Relaxed surfaces of InAg4Au4 (C2/m)

Miller indices refer to the conventional cell with roughly a = 5.1 Å, b = 8.8 Å, c = 7.2 Å, beta = 90.2°. A slab's termination, or an adsorbate's site, needn't be the most stable one. Unless it was free, the lattice is the bulk crystal's, which may come from another functional.

A (001) slab (4 Ag, 4 Au and 1 In atoms), relaxed in RPBE with the first 3 atoms held:
9
Lattice="5.1774 0 0 -2.5887 4.5539 0 0 0 19.2479" pbc="T T F"
Ag 3.37 0 9.602
Au 0.783 1.529 9.634
Au 3.371 3.025 9.634
Ag 1.609 0 7.152
Au 4.206 1.512 7.217
Au 1.617 3.042 7.217
Ag 2.611 1.505 12.05
Ag 0.022 3.049 12.05
In 0.036 0 12.169

A (001) slab with OH added as an adsorbate (4 Ag, 4 Au, 1 H, 1 In and 1 O atoms), relaxed in RPBE with the first 6 atoms held:
11
Lattice="5.1774 0 0 -2.5887 4.5539 0 0 0 19.2479" pbc="T T F"
Ag 1.609 0 5.902
Au 4.206 1.512 5.967
Au 1.617 3.042 5.967
Ag 3.37 0 8.352
Au 0.783 1.529 8.384
Au 3.371 3.025 8.384
Ag 2.498 1.412 10.687
Ag 0.048 2.966 10.789
In 5.065 0.028 11.098
O -1.578 3.433 12.575
H -1.118 3.998 13.221

A (001) slab with OH added as an adsorbate (4 Ag, 4 Au, 1 H, 1 In and 1 O atoms), relaxed in RPBE with the first 6 atoms held:
11
Lattice="5.1774 0 0 -2.5887 4.5539 0 0 0 19.2479" pbc="T T F"
Ag 1.609 0 5.902
Au 4.206 1.512 5.967
Au 1.617 3.042 5.967
Ag 3.37 0 8.352
Au 0.783 1.529 8.384
Au 3.371 3.025 8.384
Ag 0.105 3.026 10.745
Ag 2.5 1.378 10.757
In 5.111 0.065 10.958
O 3.377 3.091 12.327
H 3.331 3.196 13.293

A (001) slab with OH added as an adsorbate (4 Ag, 4 Au, 1 H, 1 In and 1 O atoms), relaxed in RPBE with the first 6 atoms held:
11
Lattice="5.1774 0 0 -2.5887 4.5539 0 0 0 19.2479" pbc="T T F"
Ag 1.609 0 5.902
Au 4.206 1.512 5.967
Au 1.617 3.042 5.967
Ag 3.37 0 8.352
Au 0.783 1.529 8.384
Au 3.371 3.025 8.384
Ag 2.644 1.616 10.764
Ag 0.055 2.938 10.764
In 5.081 0 10.906
O 1.596 0 12.338
H 1.433 0 13.298
